Relaxed structures from a DFT study of a free-standing (001) film of 3 cation layers cut from polar orthorhombic (Pca21) ZrO2; polar axis c, with 1 × (OH⁻ added on the positive face and H⁺ added on the negative face) per 27 Å² cell

They can include metastable forms, forms that only their symmetry keeps from distorting, and reference structures, such as a clean host or a free molecule. Many lattices were held, and may come from another functional. Learned potentials proposed many of the starting structures, and made any amorphous part.

A film (2 H, 13 O and 6 Zr atoms), relaxed in r2SCAN+rVV10:
21
Lattice="5.0622 0 0 0 5.2732 0 0 0 22.3" pbc="T T F"
H 1.4 2.127 7.015
O 2.115 1.454 7.099
O 0.287 3.374 7.718
O 4.412 0.574 8.25
Zr 3.702 2.406 8.359
Zr 1.17 5.153 8.394
O 2.633 3.911 9.326
O 2.185 1.296 9.654
O 4.522 2.142 10.341
O 0.423 4.671 10.348
Zr 3.723 0.259 10.816
Zr 1.296 2.819 10.856
O 2.725 4.042 11.937
O 2.302 1.425 12.125
O 4.701 0.71 12.784
O 0.349 3.352 12.823
Zr 3.582 2.577 13.349
Zr 1.479 5.098 13.299
O 2.655 3.88 14.477
O 2.424 1.184 14.673
H 2.853 0.573 15.285

A film (2 H, 13 O and 6 Zr atoms), relaxed in r2SCAN+rVV10:
21
Lattice="5.0622 0 0 0 5.2732 0 0 0 22.2" pbc="T T F"
H 1.441 2.075 7.014
O 2.157 1.404 7.1
O 0.323 3.322 7.73
O 4.443 0.525 8.271
Zr 3.735 2.359 8.373
Zr 1.203 5.104 8.403
O 2.68 3.875 9.341
O 2.212 1.256 9.648
O 4.552 2.083 10.367
O 0.459 4.615 10.351
Zr 3.742 0.189 10.798
Zr 1.329 2.769 10.881
O 2.776 3.981 11.949
O 2.356 1.337 12.108
O 4.742 0.645 12.839
O 0.408 3.3 12.821
Zr 3.642 2.491 13.311
Zr 1.544 5.031 13.359
O 2.671 3.759 14.479
O 2.404 1.182 14.693
H 1.997 1.904 15.186

A film (2 H, 13 O and 6 Zr atoms), relaxed in r2SCAN+rVV10:
21
Lattice="5.0622 0 0 0 5.2732 0 0 0 22.3" pbc="T T F"
H 1.458 2.087 7.01
O 2.171 1.417 7.109
O 0.32 3.353 7.762
O 4.432 0.546 8.352
Zr 3.729 2.392 8.416
Zr 1.204 5.136 8.434
O 2.701 3.928 9.389
O 2.187 1.312 9.649
O 4.55 2.11 10.402
O 0.485 4.643 10.39
Zr 3.728 0.181 10.755
Zr 1.309 2.813 10.975
O 2.422 1.339 12.056
O 2.837 4.014 12.05
O 4.838 0.686 12.81
O 0.479 3.291 12.905
Zr 3.687 2.389 13.327
Zr 1.591 5.181 13.394
O 2.534 1.197 14.547
O 2.774 3.786 14.671
H 2.34 3.184 15.29
